Relaxed structures from a DFT study of the aqueous cleavage of the Si-C bond of Si(OH)3-CH2SiH3 (a cluster model of SiC or SiCO) by water; 1 further explicit water

They can include metastable forms and fragments. Learned potentials proposed many of the starting structures.

The reactants' complex (1 C, 12 H, 5 O and 2 Si atoms, singlet), relaxed in B3LYP-D4 in a continuum of water:
20
pbc="F F F"
O -1.689 -1.137 -0.127
Si -0.451 -0.989 -1.198
O -0.766 -1.991 -2.468
O -0.378 0.544 -1.794
C 1.166 -1.529 -0.475
Si 1.811 -0.609 1.023
O -1.863 0.879 1.677
O -0.328 2.56 0.083
H -1.312 1.554 1.218
H -1.589 -1.854 -2.961
H -0.354 1.3 -1.162
H 1.936 -1.465 -1.264
H 1.081 -2.595 -0.197
H 3.128 -1.156 1.443
H 1.991 0.838 0.731
H 0.876 -0.73 2.172
H -0.681 3.432 -0.153
H -1.372 0.662 2.484
H 0.577 2.725 0.396
H -1.785 -0.437 0.571

The products' complex (1 C, 12 H, 5 O and 2 Si atoms, singlet), relaxed in B3LYP-D4 in a continuum of water:
20
pbc="F F F"
O -0.565 3.519 -0.092
Si 0.014 2.047 0.326
O -1.264 1.416 1.136
O 1.334 2.297 1.266
C -0.406 -2.236 0.548
Si 1.443 -1.982 0.647
O 0.484 1.115 -0.919
O -1.311 -0.11 -2.5
H -0.199 0.676 -1.491
H -1.231 0.488 1.41
H 1.92 1.545 1.442
H -0.839 -2.327 1.557
H -0.641 -3.155 -0.013
H 2.049 -1.849 -0.703
H 2.095 -3.136 1.325
H 1.78 -0.76 1.427
H -1.806 -0.782 -2.003
H -0.889 -1.388 0.039
H -1.99 0.493 -2.841
H 0.021 4.129 -0.565

An intermediate (1 C, 12 H, 5 O and 2 Si atoms, singlet), relaxed in B3LYP-D4 in a continuum of water:
20
pbc="F F F"
O 0.575 2.012 -0.223
Si 0.938 1.16 1.012
O 1.611 -0.295 0.936
O 1.368 1.79 2.443
C -1.816 -1.04 -0.23
Si -1.667 -0.481 1.526
O 0.545 0.747 -2.597
O 1.753 -1.395 -1.437
H 0.545 1.28 -1.755
H 1.185 -2.176 -1.525
H 1.66 -0.766 0.042
H -2.136 -0.207 -0.874
H -0.858 -1.433 -0.601
H -2.884 0.15 2.083
H -1.078 -1.46 2.462
H -0.687 0.709 1.567
H 1.316 -0.689 -1.983
H 1.11 1.238 -3.212
H -2.571 -1.841 -0.291
H 1.092 2.696 2.658
